Relaxed structures from a DFT study of an N vacancy near the interface of Si3N4 on Si(111)

They can include metastable forms and reference structures, such as a clean host or a free molecule. Learned potentials proposed many of the starting structures, and made any amorphous part.

A periodic cell (H25N82Si172, charge +1), relaxed in r2SCAN:
279
Lattice="11.5491 0 0 0 13.3358 0 -0.9832 0.6514 26.3475" pbc="T T T"
Si 7.461 6.474 0.423
Si 1.52 3.385 0.507
Si 11.165 6.67 0.46
Si 3.634 6.952 0.584
Si 3.467 0.212 0.708
Si 5.222 3.657 0.671
Si 1.789 10.17 0.652
Si 5.697 10.222 0.699
Si 11.238 0.237 0.895
Si 9.314 10.241 0.898
Si 9.359 3.378 1.04
Si 7.549 0.313 1.142
Si 1.654 5.695 1.194
Si 11.315 9 1.247
Si 7.479 8.848 1.361
Si 5.508 12.466 1.44
Si 3.452 2.399 1.525
Si 5.462 5.788 1.533
Si 3.693 9.123 1.472
Si 1.623 12.364 1.535
Si 7.234 2.57 1.632
Si 9.35 5.671 1.581
Si 11.312 2.387 1.793
Si 9.395 12.399 1.837
Si 1.682 5.701 3.675
Si 11.328 9.02 3.707
Si 7.455 8.985 3.774
Si 3.645 9.066 3.824
Si 5.513 12.444 3.818
Si 3.556 2.403 3.885
Si 9.366 5.712 3.927
Si 5.526 5.757 3.894
Si 1.653 12.395 3.893
Si 7.386 2.443 3.966
Si 11.312 2.389 4.086
Si 9.409 12.393 4.11
Si 1.696 7.918 4.537
Si 3.576 4.627 4.63
Si 9.403 7.954 4.61
Si 3.61 11.29 4.599
Si 7.409 11.25 4.6
Si 5.481 1.3 4.697
Si 7.428 4.645 4.729
Si 11.329 4.644 4.671
Si 5.534 7.964 4.675
Si 11.334 11.213 4.681
Si 1.689 1.262 4.757
Si 9.325 1.312 4.768
Si 1.7 7.917 6.931
Si 3.617 11.289 6.948
Si -0.248 4.62 7.033
Si 3.597 4.605 7.019
Si 9.384 7.944 6.978
Si 5.525 7.961 7.029
Si -0.229 11.274 7.021
Si 7.407 11.281 6.977
Si 1.692 1.277 7.1
Si 5.514 1.294 7.052
Si 9.337 1.287 7.113
Si 7.452 4.627 7.069
Si 1.705 10.155 7.704
Si 9.354 10.179 7.704
Si -0.23 6.838 7.764
Si 3.611 6.814 7.797
Si 7.444 6.85 7.798
Si 5.504 10.186 7.81
Si -0.256 13.516 7.84
Si 3.621 13.475 7.809
Si 1.663 3.517 7.853
Si 5.537 3.516 7.861
Si 9.365 3.505 7.874
Si 7.402 13.492 7.871
Si 1.701 10.182 10.032
Si 9.355 10.178 10.029
Si -0.225 6.821 10.11
Si 7.425 6.833 10.146
Si 3.641 13.464 10.142
Si 1.654 3.519 10.229
Si 9.352 3.479 10.249
Si 3.636 6.786 10.168
Si 5.503 10.188 10.172
Si -0.248 13.548 10.211
Si 5.576 3.511 10.25
Si 7.401 13.485 10.267
Si -0.244 9.081 10.707
Si 3.618 2.361 10.835
Si 3.564 9.024 10.837
Si 7.452 9.067 10.844
Si 9.362 5.739 10.875
Si 1.7 12.393 10.878
Si 9.376 12.365 10.876
Si 1.692 5.756 11.007
Si -0.273 2.439 11.116
Si 5.558 5.725 11.109
Si 5.479 12.359 11.125
Si 7.45 2.349 11.172
Si -0.269 9.078 12.995
Si 3.612 2.353 13.13
Si 9.363 5.803 13.194
Si 3.483 9.043 13.15
Si 7.405 9.081 13.162
Si 9.386 12.338 13.198
Si 1.679 12.449 13.216
Si 1.788 5.802 13.394
Si -0.293 2.562 13.55
Si 5.606 5.736 13.557
Si 5.408 12.313 13.565
Si 7.474 2.306 13.654
Si 9.372 8.045 13.872
Si -0.194 11.248 13.88
Si 1.67 1.365 14.027
Si 5.44 8.09 14.004
Si 7.459 11.244 14.029
Si 3.655 4.483 14.088
Si 1.535 8.056 14.069
Si -0.24 5.026 14.19
Si 3.393 11.118 14.179
Si 9.536 1.057 14.289
Si 5.319 1.21 14.339
Si 7.644 4.658 14.353
H 7.65 11.04 15.499
N 9.686 8.215 15.591
N 5.389 8.694 15.63
N 0.147 11.207 15.623
N 1.949 1.466 15.739
N 3.548 3.89 15.696
H 7.095 2.147 15.809
N -0.528 5.857 15.812
N 1.043 8.419 15.795
N 3 10.446 15.821
N 9.838 13.561 15.848
H 9.38 9.108 15.967
N 4.776 1.231 16.069
N 8.104 4.809 16.056
H 6.145 8.352 16.22
Si 3.343 2.25 16.309
Si -0.416 7.602 16.304
Si 1.329 10.095 16.319
H 1.538 0.781 16.378
H -0.295 3.129 16.604
Si 9.741 4.991 16.63
Si 4.299 9.56 16.633
Si -0.59 12.379 16.651
N 7.154 2.243 16.824
N 10.29 3.36 16.818
Si 8.755 13.329 17.184
Si 7.116 3.937 17.277
Si 4.04 4.396 17.289
N 7.032 13 17.283
Si 5.933 1.147 17.381
N 5.647 4.619 17.534
H 3.233 7.612 17.521
H 8.181 7.77 17.531
H 3.499 12.438 17.591
H 2.003 5.412 17.702
N 5.206 10.564 17.688
N 9.665 11.878 17.658
N 0.639 13.044 17.722
N 3.666 8.489 17.802
N 3.266 2.877 17.887
N 10.848 8.135 18.043
N 0.991 10.385 18.022
N 2.943 5.52 18.069
Si 6.595 11.497 18.055
H 0.296 0.545 18.19
Si 9.662 2.68 18.243
N 9.647 5.772 18.173
N 9.389 1.01 18.415
Si 9.294 7.395 18.395
N 7.835 10.345 18.535
N 3.201 12.161 18.522
N 8.218 3.597 18.645
Si 1.534 11.925 18.706
H 10.372 5.45 18.808
N 5.113 1.423 19.019
Si 0.092 9.316 19.036
H 0.26 3.373 19.093
Si 9.243 11.182 19.132
Si 4.431 11.146 19.177
Si 4.436 8.365 19.314
N -0.544 2.827 19.375
N 6.128 8.091 19.4
Si 3.728 2.555 19.461
N 5.861 12.056 19.505
H 7.357 1.085 19.578
Si 7.343 9.235 19.683
Si 3.106 5.555 19.779
Si 8.71 0.626 19.924
H 1.694 1.54 19.9
N 8.496 7.764 19.986
N 10.343 10.125 20.006
Si 7.848 4.157 20.178
N 3.711 7.114 20.169
Si 5.526 13.573 20.176
N 4.089 4.14 20.281
N 6.67 5.395 20.29
N 4.111 9.809 20.269
N 8.591 12.296 20.315
N 1.184 8.973 20.355
N 1.463 11.958 20.441
N 2.365 2.055 20.467
Si 6.87 6.994 20.478
N 1.564 6.047 20.615
Si 2.202 7.665 20.848
H 9.104 7.867 20.806
Si 10.425 3.061 20.925
N 9.361 4.416 20.992
N 9.209 1.761 21.15
N 6.806 3.214 21.195
Si 5.543 4.391 21.199
N 7.196 9.904 21.226
N 4.313 12.976 21.289
Si 1.359 10.476 21.373
N 6.53 0.647 21.563
Si 2.689 12.564 21.624
Si 7.741 11.514 21.715
Si 10.22 10.055 21.784
Si 7.615 1.927 21.912
N 0.431 3.759 21.883
Si 0.807 5.464 22.011
Si 3.758 9.668 22.034
Si 1.8 2.149 22.18
N 6.627 7.303 22.171
N 2.733 10.97 22.343
N 2.718 8.274 22.382
N -0.732 6.131 22.543
N 0.151 10.398 22.524
Si 9.562 4.943 22.574
Si 6.607 8.932 22.555
N 9.118 11.111 22.603
Si 5.455 13.127 22.569
N 2.267 13.799 22.688
N 5.229 4.971 22.836
N 9.635 8.629 22.77
N 6.52 11.891 23.012
N 5.081 9.523 23.052
N 0.259 1.837 23.223
N 3.137 2.79 23.256
N 8.144 5.348 23.339
N 1.851 5.844 23.351
Si 6.542 6.026 23.375
Si -0.324 3.465 23.54
N 7.755 1.901 23.608
Si 10.542 7.416 23.66
Si 2.043 7.531 23.787
Si 8.915 9.863 23.791
Si 3.162 1.157 23.949
Si 4.253 3.956 23.938
N 4.875 0.598 24
N 7.287 9.507 24.088
Si 5.947 10.631 24.058
H 1.689 5.266 24.175
N 0.466 8.176 24.156
Si 0.206 9.912 24.182
Si 6.23 1.61 24.46
N 5.46 3.033 24.812
Si 0.412 1.664 24.909
N 10.179 10.126 24.908
Si 8.735 2.204 25.025
Si 8.408 5.574 25.022
H 3.941 8.056 24.998
H 2.03 11.183 24.96
N 6.794 6.352 25.144
N 9.734 6.769 25.133
H 4.818 12.206 25.144
N 0.378 3.467 25.168
H 6.113 3.721 25.184
N 3.007 7.704 25.195
N 2.043 1.023 25.337
H 3.531 5.768 25.296
N 1.133 10.827 25.264
H 10.134 11.063 25.29
N 3.822 4.797 25.368
N 5.044 11.233 25.352
N 10.221 1.292 25.475
H 7.638 13.505 25.54
N 8.55 3.876 25.611
N 7.282 1.098 25.8
H 8.145 11.328 25.817

A periodic cell (H25N82Si172, charge +1), relaxed in r2SCAN:
279
Lattice="11.5491 0 0 0 13.3358 0 -0.9832 0.6514 26.3475" pbc="T T T"
Si 7.477 6.549 0.43
Si 11.228 6.756 0.486
Si 1.518 3.316 0.556
Si 3.653 6.926 0.619
Si 5.247 3.628 0.7
Si 1.866 10.211 0.696
Si 5.704 10.203 0.696
Si 11.485 0.109 0.77
Si 3.619 0.195 0.786
Si 9.353 10.242 0.909
Si 9.359 3.397 1.037
Si 7.632 0.199 1.062
Si 1.675 5.656 1.191
Si 11.372 9.057 1.272
Si 7.511 8.873 1.37
Si 5.501 5.768 1.524
Si 3.727 9.092 1.494
Si 5.601 12.419 1.519
Si 3.48 2.386 1.572
Si 7.268 2.475 1.609
Si 9.383 5.69 1.583
Si 11.283 2.277 1.692
Si 1.773 12.354 1.665
Si 9.542 12.412 1.768
Si 1.702 5.688 3.67
Si 11.371 9.029 3.724
Si 7.485 8.985 3.784
Si 3.682 9.053 3.845
Si 3.591 2.394 3.917
Si 7.431 2.415 3.945
Si 5.564 5.747 3.89
Si 9.395 5.737 3.93
Si 5.566 12.415 3.872
Si 11.324 2.345 4.005
Si 1.758 12.37 3.983
Si 9.48 12.387 4.054
Si 1.728 7.905 4.538
Si 3.606 4.624 4.625
Si 11.348 4.606 4.627
Si 9.439 7.968 4.62
Si 7.484 11.249 4.601
Si 5.523 1.289 4.705
Si 7.465 4.625 4.705
Si 5.571 7.95 4.682
Si -0.161 11.219 4.694
Si 3.685 11.257 4.674
Si 1.709 1.261 4.762
Si 9.361 1.286 4.758
Si 1.721 7.908 6.929
Si -0.233 4.601 7
Si 3.617 4.605 7.014
Si 9.406 7.945 6.985
Si 5.55 7.952 7.034
Si -0.202 11.268 7.031
Si 3.658 11.265 7
Si 7.45 11.271 6.978
Si 1.705 1.278 7.102
Si 5.539 1.284 7.056
Si 9.36 1.272 7.102
Si 7.474 4.616 7.051
Si -0.211 6.821 7.745
Si 1.726 10.143 7.715
Si 9.385 10.173 7.723
Si 1.678 3.517 7.845
Si 5.556 3.511 7.85
Si 3.63 6.811 7.796
Si 7.465 6.838 7.793
Si 5.55 10.173 7.83
Si -0.237 13.51 7.845
Si 3.638 13.471 7.809
Si 9.383 3.492 7.855
Si 7.427 13.481 7.869
Si 1.708 10.173 10.039
Si 9.368 10.172 10.044
Si -0.218 6.814 10.093
Si 7.43 6.826 10.141
Si 3.645 13.461 10.142
Si 1.657 3.522 10.219
Si 5.578 3.506 10.237
Si 9.357 3.473 10.229
Si 3.639 6.785 10.163
Si 5.523 10.179 10.185
Si -0.242 13.543 10.214
Si 7.411 13.473 10.261
Si -0.235 9.07 10.716
Si 3.618 2.36 10.826
Si 3.574 9.021 10.839
Si 9.371 5.734 10.853
Si 7.466 9.056 10.854
Si 1.704 12.386 10.877
Si 9.384 12.36 10.885
Si 1.694 5.756 11
Si 7.452 2.341 11.147
Si -0.271 2.439 11.103
Si 5.553 5.718 11.095
Si 5.484 12.356 11.124
Si -0.278 9.075 13.005
Si 3.583 2.351 13.121
Si 9.355 5.804 13.168
Si 3.474 9.042 13.152
Si 7.396 9.077 13.169
Si 9.378 12.337 13.207
Si 1.668 12.438 13.214
Si 1.771 5.81 13.388
Si -0.307 2.568 13.532
Si 5.574 5.728 13.537
Si 7.454 2.3 13.618
Si 5.397 12.311 13.564
Si 9.359 8.04 13.873
Si -0.205 11.246 13.895
Si 1.641 1.353 14.013
Si 5.429 8.081 14
Si 7.448 11.244 14.035
Si 3.617 4.476 14.088
Si 1.526 8.06 14.08
Si -0.255 5.032 14.18
Si 3.381 11.116 14.182
Si 9.523 1.068 14.276
Si 5.285 1.211 14.323
Si 7.614 4.654 14.278
H 7.638 11.043 15.507
N 9.667 8.221 15.598
N 5.376 8.681 15.628
N 0.134 11.219 15.644
N 1.9 1.446 15.731
N 3.46 3.883 15.697
H 7.06 2.085 15.753
N -0.558 5.876 15.799
N 1.031 8.426 15.812
N 2.987 10.444 15.828
H 9.372 9.128 15.949
N 9.834 13.604 15.854
N 8.05 4.816 15.986
N 4.727 1.234 16.059
H 6.136 8.346 16.217
Si 3.284 2.237 16.305
Si -0.433 7.616 16.307
Si 1.316 10.102 16.339
H 1.508 0.745 16.362
H -0.34 3.172 16.595
Si 9.677 5.027 16.582
Si 4.289 9.551 16.626
Si -0.605 12.406 16.657
N 7.116 2.23 16.762
N 10.254 3.413 16.831
Si 7.044 3.934 17.17
Si 8.739 13.382 17.182
Si 3.951 4.386 17.285
N 7.012 13.02 17.28
Si 5.892 1.15 17.355
N 5.57 4.588 17.489
H 3.182 7.622 17.509
H 8.112 7.884 17.504
H 3.489 12.401 17.561
H 1.911 5.412 17.672
N 5.2 10.555 17.679
N 9.64 11.93 17.657
N 3.649 8.479 17.794
N 0.626 13.045 17.75
N 3.188 2.858 17.893
Si 6.582 11.505 18.037
N 2.835 5.495 18.08
N 9.533 5.835 18.104
N 10.811 8.171 18.054
N 0.987 10.388 18.051
H 0.302 0.56 18.203
Si 9.603 2.75 18.242
Si 9.233 7.465 18.337
N 9.371 1.077 18.424
N 7.828 10.371 18.534
N 3.203 12.153 18.504
N 8.114 3.633 18.553
Si 1.54 11.929 18.723
H 10.212 5.491 18.774
N 5.062 1.422 19.007
Si 0.054 9.347 19.067
Si 9.222 11.239 19.128
H 0.104 3.596 19.176
Si 4.418 11.126 19.167
Si 4.379 8.349 19.32
N 6.083 8.141 19.444
H 7.288 1.127 19.498
Si 3.679 2.546 19.456
N -0.659 2.994 19.458
N 5.847 12.044 19.498
Si 7.32 9.28 19.691
Si 2.984 5.535 19.789
Si 8.63 0.694 19.907
H 1.582 1.597 19.992
Si 7.601 4.236 20.014
N 8.468 7.795 19.951
N 10.328 10.213 20.027
Si 5.507 13.567 20.148
N 6.452 5.477 20.216
N 3.604 7.096 20.154
N 3.971 4.147 20.286
N 4.08 9.793 20.268
N 8.549 12.364 20.279
N 1.133 8.966 20.401
N 2.314 2.063 20.524
Si 6.855 7.03 20.466
N 1.521 11.954 20.462
N 1.478 5.984 20.723
H 9.113 7.927 20.734
N 9.061 4.628 20.821
Si 10.115 3.248 20.915
Si 2.131 7.641 20.896
N 6.62 3.244 21.037
N 9.046 1.898 21.126
Si 5.411 4.447 21.182
N 7.264 9.928 21.243
N 4.315 13.003 21.272
Si 1.37 10.475 21.39
N 6.548 0.633 21.527
Si 7.698 11.59 21.695
Si 2.745 12.499 21.665
Si 7.445 2.031 21.845
Si 10.194 10.264 21.817
Si 3.786 9.598 22.045
Si 0.585 5.626 22.131
Si 2.026 1.96 22.249
N -0.522 4.181 22.235
Si 9.572 5.369 22.208
N 6.811 7.285 22.193
N 10.694 6.615 22.341
N 2.71 8.221 22.413
N 2.77 10.905 22.364
N 0.152 10.575 22.526
Si 6.736 8.944 22.597
N 9.092 11.356 22.613
Si 5.466 13.149 22.551
N 9.588 8.914 22.835
N 2.401 13.694 22.809
N 5.263 4.967 22.869
N 5.137 9.428 23.039
N 6.444 11.862 22.952
N 0.522 1.984 23.164
N 3.31 2.732 23.218
N 8.308 5.215 23.387
Si 6.553 6.033 23.38
N 7.608 2.248 23.528
N 1.567 5.92 23.495
Si 10.515 7.726 23.651
Si -0.494 3.223 23.77
Si 1.97 7.603 23.855
Si 8.92 10.159 23.867
N 5.001 0.625 23.969
Si 3.363 1.127 24.016
Si 4.322 3.911 24.006
Si 5.904 10.632 24.042
N 7.324 9.619 24.119
Si 8.696 3.424 24.16
N 0.459 8.391 24.168
Si 0.247 10.138 24.203
H 1.491 5.292 24.293
Si 6.318 1.624 24.544
Si 0.711 1.537 24.916
N 10.235 10.434 24.922
N 5.447 2.993 24.963
N 6.819 6.535 25.044
H 3.924 8.024 24.997
Si 8.45 5.901 25.078
N 9.77 7.015 25.099
H 2.185 11.186 25.052
N 0.425 3.406 25.224
N 2.987 7.698 25.22
H 4.9 12.233 25.192
H 3.482 5.735 25.302
N 1.237 10.939 25.308
N 4.974 11.224 25.322
H 10.241 11.383 25.293
N 2.35 1.066 25.394
H 6.054 3.668 25.422
N 3.828 4.784 25.383
N -0.658 0.786 25.468
H 8.067 13.802 25.513
N 8.501 4.256 25.64
N 7.156 0.839 25.744
H 8.136 11.304 25.833

A periodic cell (H25N82Si172, charge +1), relaxed in r2SCAN:
279
Lattice="11.5491 0 0 0 13.3358 0 -0.9832 0.6514 26.3475" pbc="T T T"
Si 7.539 6.449 0.396
Si 11.232 6.683 0.447
Si 1.581 3.359 0.554
Si 3.677 6.905 0.604
Si 5.304 3.597 0.693
Si 1.84 10.185 0.673
Si 5.709 10.179 0.699
Si 3.55 0.182 0.797
Si 11.311 0.22 0.786
Si 9.419 3.347 0.945
Si 9.345 10.218 0.921
Si 7.558 0.177 1.127
Si 1.697 5.67 1.209
Si 11.361 9.004 1.246
Si 7.511 8.819 1.348
Si 5.532 5.749 1.506
Si 3.72 9.08 1.474
Si 5.533 12.388 1.531
Si 3.512 2.382 1.57
Si 7.308 2.472 1.568
Si 9.414 5.63 1.554
Si 1.658 12.367 1.554
Si 11.337 2.34 1.754
Si 9.473 12.388 1.816
Si 1.71 5.679 3.681
Si 11.361 9 3.707
Si 3.671 9.042 3.828
Si 7.482 8.961 3.764
Si 3.592 2.382 3.915
Si 7.433 2.411 3.916
Si 5.568 5.735 3.874
Si 9.403 5.694 3.901
Si 1.685 12.379 3.907
Si 5.531 12.398 3.877
Si 11.333 2.356 4.053
Si 9.459 12.37 4.093
Si 1.723 7.896 4.537
Si 3.614 4.613 4.625
Si 9.431 7.932 4.598
Si 7.455 11.224 4.595
Si 3.625 11.257 4.628
Si 5.527 1.279 4.691
Si 7.467 4.612 4.698
Si 11.354 4.612 4.653
Si 5.563 7.939 4.667
Si 11.369 11.191 4.689
Si 1.71 1.246 4.76
Si 9.354 1.283 4.757
Si 1.717 7.899 6.928
Si 5.541 1.276 7.046
Si -0.23 4.596 7.017
Si 3.619 4.593 7.013
Si 7.473 4.604 7.044
Si 5.543 7.942 7.021
Si 9.402 7.926 6.967
Si -0.208 11.253 7.026
Si 3.627 11.262 6.967
Si 7.436 11.257 6.971
Si 1.706 1.261 7.1
Si 9.357 1.266 7.101
Si -0.214 6.816 7.749
Si 1.717 10.131 7.718
Si 9.375 10.156 7.707
Si 1.681 3.503 7.844
Si 5.557 3.5 7.848
Si 3.627 6.8 7.792
Si 7.46 6.828 7.783
Si 5.525 10.167 7.805
Si -0.241 13.497 7.838
Si 3.639 13.459 7.801
Si 9.382 3.484 7.858
Si 7.424 13.469 7.861
Si 1.705 10.165 10.04
Si 9.363 10.161 10.031
Si -0.219 6.808 10.095
Si 7.427 6.817 10.132
Si 3.646 13.451 10.135
Si 1.659 3.509 10.219
Si 5.58 3.497 10.236
Si 9.357 3.464 10.231
Si 3.638 6.776 10.159
Si 5.51 10.173 10.167
Si -0.244 13.534 10.208
Si 7.409 13.464 10.254
Si -0.239 9.064 10.713
Si 3.62 2.349 10.825
Si 3.57 9.011 10.838
Si 7.457 9.05 10.839
Si 9.368 5.727 10.85
Si 9.382 12.349 10.877
Si 1.704 12.38 10.873
Si 1.694 5.746 10.998
Si 7.452 2.33 11.146
Si -0.27 2.429 11.103
Si 5.552 5.711 11.094
Si 5.483 12.346 11.117
Si -0.277 9.069 13.002
Si 3.589 2.342 13.121
Si 9.353 5.797 13.165
Si 3.476 9.036 13.152
Si 7.396 9.071 13.158
Si 9.381 12.329 13.2
Si 1.669 12.435 13.21
Si 1.773 5.802 13.387
Si -0.304 2.561 13.534
Si 5.575 5.723 13.537
Si 7.456 2.289 13.616
Si 5.399 12.304 13.559
Si 9.36 8.035 13.866
Si -0.203 11.24 13.891
Si 1.647 1.349 14.016
Si 5.431 8.08 14.002
Si 7.45 11.236 14.027
Si 3.621 4.467 14.085
Si 1.528 8.054 14.076
Si -0.255 5.027 14.177
Si 3.383 11.112 14.177
Si 9.527 1.058 14.275
Si 5.29 1.201 14.325
Si 7.614 4.644 14.275
H 7.642 11.034 15.498
N 9.67 8.216 15.591
N 5.384 8.69 15.627
N 0.138 11.213 15.638
N 1.912 1.438 15.732
H 7.062 2.084 15.746
N 3.47 3.872 15.694
N -0.558 5.873 15.794
N 1.034 8.423 15.806
N 2.992 10.447 15.825
N 9.839 13.589 15.849
H 9.372 9.122 15.945
N 8.053 4.804 15.978
N 4.738 1.225 16.063
H 6.145 8.358 16.216
Si 3.296 2.229 16.308
Si -0.431 7.612 16.303
Si 1.322 10.099 16.335
H 1.519 0.736 16.363
H -0.332 3.183 16.599
Si 9.676 5.024 16.577
Si 4.295 9.56 16.627
Si -0.597 12.397 16.656
N 7.129 2.224 16.756
N 10.254 3.408 16.817
Si 7.057 3.925 17.175
Si 8.748 13.368 17.18
Si 3.971 4.38 17.278
N 7.023 13.014 17.279
Si 5.91 1.146 17.357
N 5.586 4.586 17.48
H 3.195 7.626 17.504
H 8.129 7.918 17.506
H 3.5 12.416 17.572
H 1.939 5.408 17.698
N 5.206 10.563 17.684
N 9.651 11.919 17.66
N 0.635 13.043 17.744
N 3.649 8.489 17.791
N 3.209 2.854 17.896
N 10.818 8.163 18.048
N 0.99 10.389 18.045
Si 6.591 11.507 18.046
N 2.875 5.494 18.08
N 9.508 5.835 18.09
H 0.317 0.563 18.192
Si 9.612 2.733 18.228
Si 9.234 7.466 18.34
N 9.379 1.063 18.418
N 7.834 10.374 18.541
N 3.209 12.161 18.511
N 8.118 3.606 18.561
Si 1.546 11.93 18.721
H 10.085 5.439 18.822
N 5.096 1.43 19.015
H 0.105 3.612 19.122
Si 0.064 9.337 19.058
Si 9.232 11.232 19.135
Si 4.43 11.14 19.174
Si 4.396 8.36 19.31
N -0.617 2.967 19.418
N 6.095 8.136 19.413
H 7.306 1.117 19.522
Si 3.721 2.55 19.455
N 5.859 12.058 19.503
Si 7.327 9.271 19.689
Si 3.043 5.532 19.788
Si 8.655 0.691 19.911
H 1.612 1.625 20.004
Si 7.65 4.215 20.042
N 8.466 7.787 19.956
N 10.332 10.19 20.025
N 6.49 5.45 20.219
N 3.642 7.102 20.15
Si 5.543 13.584 20.169
N 4.03 4.137 20.292
N 4.092 9.799 20.267
N 8.57 12.361 20.295
N 1.15 8.964 20.385
N 2.366 2.059 20.533
Si 6.834 7.022 20.46
N 1.524 11.955 20.462
N 9.142 4.641 20.749
N 1.517 5.983 20.68
H 9.108 7.91 20.745
Si 10.16 3.247 20.875
Si 2.157 7.641 20.873
N 9.115 1.887 21.117
N 6.731 3.257 21.165
Si 5.468 4.428 21.214
N 7.244 9.934 21.236
N 4.34 13.004 21.288
Si 1.366 10.472 21.383
N 6.56 0.667 21.557
Si 7.713 11.58 21.703
Si 2.763 12.492 21.661
Si 10.193 10.207 21.814
Si 7.563 2.001 21.942
Si 3.777 9.604 22.041
Si 0.617 5.643 22.077
N -0.473 4.197 22.17
Si 9.571 5.387 22.165
N 6.703 7.316 22.166
Si 2.108 1.953 22.252
N -0.812 6.612 22.286
N 2.713 8.219 22.401
N 2.759 10.904 22.361
N 0.147 10.53 22.521
Si 6.687 8.952 22.579
N 9.101 11.3 22.617
Si 5.483 13.16 22.575
N 9.588 8.852 22.838
N 2.42 13.675 22.819
N 5.286 4.986 22.866
N 5.114 9.471 23.046
N 6.477 11.878 22.978
N 0.603 2.025 23.159
N 3.378 2.695 23.249
N 8.303 5.4 23.25
Si 6.634 6.027 23.356
N 1.595 5.902 23.453
N 7.87 1.916 23.624
Si 10.523 7.651 23.648
Si -0.366 3.332 23.671
Si 1.983 7.578 23.838
Si 8.907 10.089 23.853
Si 3.357 1.09 24.048
Si 4.429 3.884 23.986
Si 5.91 10.639 24.049
N 5.01 13.925 24.034
N 7.304 9.589 24.113
H 1.568 5.248 24.233
N 0.463 8.345 24.173
Si 0.23 10.08 24.192
Si 6.418 1.552 24.554
Si 9.255 2.525 24.581
N 5.657 3.01 24.845
Si 0.67 1.692 24.909
Si 8.554 5.635 24.946
N 10.215 10.348 24.923
H 3.946 7.96 24.979
H 2.138 11.196 25.02
N 6.914 6.353 25.093
N 9.828 6.853 25.082
N 0.542 3.498 25.19
H 6.321 3.696 25.198
N 3.002 7.66 25.205
H 4.909 12.238 25.206
H 3.514 5.645 25.295
N 1.197 10.933 25.285
N 5 11.23 25.342
H 10.201 11.269 25.345
N 2.228 1.031 25.396
N 10.467 1.291 25.39
N 3.896 4.708 25.378
N 8.722 3.977 25.538
H 7.722 13.322 25.568
N 7.169 0.791 25.84
H 8.142 11.3 25.843
